Relaxed crystal structures

Sr2Mg2Al15 (R-3m), relaxed in r2SCAN:
{"group": "R-3m", "cell": {"a": 9.546, "c": 14.018}, "sites": [["Sr", "6c", 0, 0, 0.3465], ["Mg", "6c", 0, 0, 0.1023], ["Al", "9d", 0.5, 0, 0.5], ["Al", "18f", 0.29, 0, 0], ["Al", "18h", 0.1655, 0.8345, 0.4858]]}

Ba2Ca2Al15 (R-3m), relaxed in r2SCAN:
{"group": "R-3m", "cell": {"a": 9.937, "c": 13.998}, "sites": [["Ba", "6c", 0, 0, 0.3443], ["Ca", "6c", 0, 0, 0.1049], ["Al", "9d", 0.5, 0, 0.5], ["Al", "18f", 0.2868, 0, 0], ["Al", "18h", 0.1637, 0.8363, 0.4856]]}

Ba2Ca2Al15 (R-3m), relaxed in PBEsol:
{"group": "R-3m", "cell": {"a": 9.862, "c": 13.96}, "sites": [["Ba", "6c", 0, 0, 0.3446], ["Ca", "6c", 0, 0, 0.1048], ["Al", "9d", 0.5, 0, 0.5], ["Al", "18f", 0.289, 0, 0], ["Al", "18h", 0.1634, 0.8366, 0.4844]]}

Ca4Al15 (R-3m), relaxed in r2SCAN:
{"group": "R-3m", "cell": {"a": 9.733, "c": 13.721}, "sites": [["Ca", "6c", 0, 0, 0.3551], ["Ca", "6c", 0, 0, 0.1045], ["Al", "9d", 0.5, 0, 0.5], ["Al", "18f", 0.2963, 0, 0], ["Al", "18h", 0.1624, 0.8376, 0.4833]]}

Ca2Mg2Ga15 (R-3m), relaxed in r2SCAN:
{"group": "R-3m", "cell": {"a": 9.105, "c": 15.268}, "sites": [["Ca", "6c", 0, 0, 0.3514], ["Mg", "6c", 0, 0, 0.1024], ["Ga", "9d", 0.5, 0, 0.5], ["Ga", "18f", 0.2885, 0, 0], ["Ga", "18h", 0.1626, 0.8374, 0.4676]]}

Sr2Mg2Ga15 (R-3m), relaxed in r2SCAN:
{"group": "R-3m", "cell": {"a": 9.347, "c": 14.861}, "sites": [["Sr", "6c", 0, 0, 0.3485], ["Mg", "6c", 0, 0, 0.1026], ["Ga", "9d", 0.5, 0, 0.5], ["Ga", "18f", 0.2844, 0, 0], ["Ga", "18h", 0.1643, 0.8357, 0.4753]]}

Ba2Mg2Al15 (R-3m), relaxed in r2SCAN:
{"group": "R-3m", "cell": {"a": 9.669, "c": 14.116}, "sites": [["Ba", "6c", 0, 0, 0.3445], ["Mg", "6c", 0, 0, 0.1017], ["Al", "9d", 0.5, 0, 0.5], ["Al", "18f", 0.2847, 0, 0], ["Al", "18h", 0.1661, 0.8339, 0.4876]]}

Ca2Mg2Al15 (R-3m), relaxed in r2SCAN:
{"group": "R-3m", "cell": {"a": 9.447, "c": 13.889}, "sites": [["Ca", "6c", 0, 0, 0.3497], ["Mg", "6c", 0, 0, 0.1031], ["Al", "9d", 0.5, 0, 0.5], ["Al", "18f", 0.2939, 0, 0], ["Al", "18h", 0.1644, 0.8356, 0.4852]]}

Sr2Ca2Al15 (R-3m), relaxed in r2SCAN:
{"group": "R-3m", "cell": {"a": 9.829, "c": 13.85}, "sites": [["Sr", "6c", 0, 0, 0.3492], ["Ca", "6c", 0, 0, 0.1037], ["Al", "9d", 0.5, 0, 0.5], ["Al", "18f", 0.2922, 0, 0], ["Al", "18h", 0.1635, 0.8365, 0.484]]}
